Relaxed structures from a DFT study of the gas-phase ligand exchange TiF4 + AlH3 → TiHF3 + AlH2F

They can include metastable forms and fragments. Learned potentials proposed many of the starting structures.

A free molecule (3 F, 1 H and 1 Ti atoms, singlet), relaxed in ωB97X-D3(BJ):
5
pbc="F F F"
Ti 0.045 0.034 0.003
F -0.405 1.462 -0.894
F 0.294 0.337 1.703
F 1.348 -0.861 -0.736
H -1.282 -0.972 -0.077

The products' complex (1 Al, 4 F, 3 H and 1 Ti atoms, singlet), relaxed in ωB97X-D3(BJ):
9
pbc="F F F"
Ti 0.395 0.939 -0.748
F -0.084 -0.976 -0.771
F 1.991 1.538 -0.425
F 0.172 1.067 -2.472
F -0.042 0.402 1.153
Al -0.456 -1.344 0.984
H -0.672 2.155 -0.435
H 0.703 -2.232 1.571
H -2.007 -1.549 1.143

An intermediate (1 Al, 4 F, 3 H and 1 Ti atoms, singlet), relaxed in ωB97X-D3(BJ):
9
pbc="F F F"
Ti 1.065 -0.605 -0.112
F 2.301 0.166 0.836
F -0.34 -0.14 1.263
F 0.843 -2.304 0.184
F 1.782 -0.606 -1.707
Al -1.427 0.797 0.194
H -2.719 -0.028 -0.16
H -0.204 0.379 -0.974
H -1.302 2.341 0.476
